Relaxed surfaces of BaAl2Te4 (P4/nbm)

Miller indices refer to the conventional cell with roughly a = 8.5 Å, c = 6.7 Å. A slab's termination, or an adsorbate's site, needn't be the most stable one. Unless it was free, the lattice is the bulk crystal's, which may come from another functional.

A (100) slab (8 Al, 4 Ba and 16 Te atoms), relaxed in r2SCAN+rVV10:
28
Lattice="6.7092 0 0 0 8.5506 0 0 0 31.4968" pbc="T T F"
Te 1.678 4.944 7.86
Te 5.031 7.882 7.86
Al 0 6.413 9.235
Al 3.355 6.413 9.254
Ba 0 2.138 9.452
Te 5.028 4.981 10.717
Te 1.682 7.844 10.717
Te 5.013 0.705 12.201
Te 1.696 3.57 12.201
Al 0 2.138 13.635
Al 3.355 2.138 13.647
Ba 0 6.413 13.572
Te 1.681 0.695 15.065
Te 5.028 3.581 15.065
Te 1.681 4.97 16.431
Te 5.028 7.856 16.431
Al 3.355 6.413 17.85
Ba 0 2.138 17.925
Al 0 6.413 17.862
Te 5.013 4.98 19.296
Te 1.696 7.846 19.296
Te 5.028 0.706 20.779
Te 1.682 3.569 20.779
Ba 0 6.413 22.045
Al 3.355 2.138 22.243
Al 0 2.138 22.262
Te 1.678 0.669 23.637
Te 5.031 3.607 23.637

A (310) slab (16 Al, 8 Ba and 32 Te atoms), relaxed in r2SCAN+rVV10 with the first 32 atoms held:
56
Lattice="6.7092 0 0 0 27.0394 0 0 0 30.2472" pbc="T T F"
Al 0 0 12.42
Al 3.355 0 12.42
Al 0 13.52 12.42
Al 3.355 13.52 12.42
Te 1.686 1.816 13.328
Te 1.686 6.316 13.308
Te 5.023 15.335 13.328
Te 5.023 19.835 13.308
Ba 0 9.464 13.772
Ba 0 22.984 13.772
Te 5.023 3.592 14.216
Te 1.686 12.612 14.235
Te 1.686 17.112 14.216
Te 5.023 26.132 14.235
Al 0 5.408 15.124
Al 3.355 5.408 15.124
Al 0 18.928 15.124
Al 3.355 18.928 15.124
Te 5.023 7.224 16.031
Te 5.023 11.724 16.012
Te 1.686 20.743 16.031
Te 1.686 25.243 16.012
Ba 0 1.352 16.476
Ba 0 14.872 16.476
Te 1.686 4.5 16.939
Te 1.686 9 16.92
Te 5.023 18.02 16.939
Te 5.023 22.52 16.92
Al 0 10.816 17.828
Al 3.355 10.816 17.828
Al 0 24.335 17.828
Al 3.355 24.335 17.828
Te 1.616 22.381 7.818
Te 4.988 19.605 8.686
Ba 6.702 25.326 8.805
Al 3.296 21.383 9.6
Al 6.651 21.401 9.619
Te 5.032 0.769 10.518
Te 1.677 14.436 10.61
Te 4.94 23.19 10.611
Ba 6.657 17.528 11.2
Te 5.033 11.701 11.519
Te 1.64 20.586 11.461
Te 1.721 25.14 11.595
Te 1.676 12.634 18.728
Te 4.988 26.235 18.652
Te 5.069 3.75 18.786
Ba 0.052 6.808 19.047
Te 1.769 1.146 19.637
Te 5.033 9.9 19.637
Te 1.677 23.566 19.729
Al 0.059 2.934 20.629
Al 3.413 2.953 20.647
Ba 0.007 26.049 21.442
Te 1.721 4.73 21.561
Te 5.093 1.955 22.43

A (110) slab (16 Al, 8 Ba and 32 Te atoms), relaxed in r2SCAN+rVV10:
56
Lattice="12.0924 0 0 0 13.4183 0 0 0 27.8924" pbc="T T F"
Ba 0 0 8.48
Ba 6.046 6.709 8.48
Te 2.999 1.657 8.865
Te 9.045 5.052 8.865
Te 3.047 8.366 8.865
Te 9.093 11.761 8.865
Te 6.951 1.67 10.812
Te 0.905 5.039 10.812
Te 11.187 8.379 10.812
Te 5.141 11.748 10.812
Al 8.966 0.019 10.908
Al 2.836 3.311 10.917
Al 8.882 3.399 10.917
Al 2.919 6.69 10.908
Al 9.173 6.729 10.908
Al 3.21 10.02 10.917
Al 9.257 10.108 10.917
Al 3.127 13.399 10.908
Te 10.979 1.765 11.049
Te 4.933 4.944 11.049
Te 7.159 8.475 11.049
Te 1.113 11.653 11.049
Te 2.994 1.658 12.943
Te 9.04 5.051 12.943
Te 3.052 8.367 12.943
Te 9.099 11.76 12.943
Ba 6.046 0 13.863
Ba 0 6.709 13.863
Ba 0 0 14.029
Ba 6.046 6.709 14.029
Te 9.04 1.658 14.95
Te 2.994 5.051 14.95
Te 9.099 8.367 14.95
Te 3.052 11.76 14.95
Te 4.933 1.765 16.844
Te 10.979 4.944 16.844
Te 1.113 8.475 16.844
Te 7.159 11.653 16.844
Al 2.919 0.019 16.984
Al 8.882 3.311 16.975
Al 2.836 3.399 16.975
Al 3.127 6.729 16.984
Al 8.966 6.69 16.984
Al 9.257 10.02 16.975
Al 3.21 10.108 16.975
Al 9.173 13.399 16.984
Te 0.905 1.67 17.08
Te 6.951 5.039 17.08
Te 5.141 8.379 17.08
Te 11.187 11.748 17.08
Te 9.045 1.657 19.027
Te 2.999 5.052 19.027
Te 9.093 8.366 19.027
Te 3.047 11.761 19.027
Ba 6.046 0 19.413
Ba 0 6.709 19.413

A (210) slab (12 Al, 6 Ba and 24 Te atoms), relaxed in r2SCAN+rVV10 with the first 16 atoms held:
42
Lattice="6.7092 0 0 0 19.1198 0 0 0 29.2116" pbc="T T F"
Te 1.686 2.882 12.38
Te 5.023 4.766 13.008
Al 0 6.692 13.65
Al 3.355 6.692 13.65
Te 5.023 13.07 13.636
Ba 0 16.252 13.65
Te 5.023 0.314 13.664
Te 5.023 8.618 14.292
Te 1.686 10.502 14.92
Te 1.686 18.806 15.548
Ba 0 2.868 15.562
Te 1.686 6.05 15.576
Al 0 12.428 15.562
Al 3.355 12.428 15.562
Te 1.686 14.354 16.204
Te 5.023 16.238 16.832
Te 1.614 14.837 7.853
Ba 0.009 17.898 8.449
Te 4.985 12.208 9.093
Te 5.057 1.508 9.767
Al 3.293 14.093 9.756
Al 6.647 14.114 9.77
Te 4.937 16.023 10.506
Te 1.746 18.128 11.22
Te 1.677 7.383 11.74
Te 1.636 13.558 11.707
Al 0.012 0.996 11.765
Al 3.389 1.026 11.76
Ba 6.652 10.48 11.873
Ba 0.057 8.64 17.339
Al 6.697 18.124 17.447
Te 5.073 5.562 17.505
Te 5.032 11.737 17.471
Al 3.32 18.093 17.451
Te 4.963 0.992 17.992
Te 1.773 3.096 18.706
Al 0.062 5.006 19.442
Te 1.652 17.612 19.445
Al 3.416 5.026 19.456
Te 1.724 6.912 20.119
Ba 6.701 1.222 20.763
Te 5.096 4.282 21.359
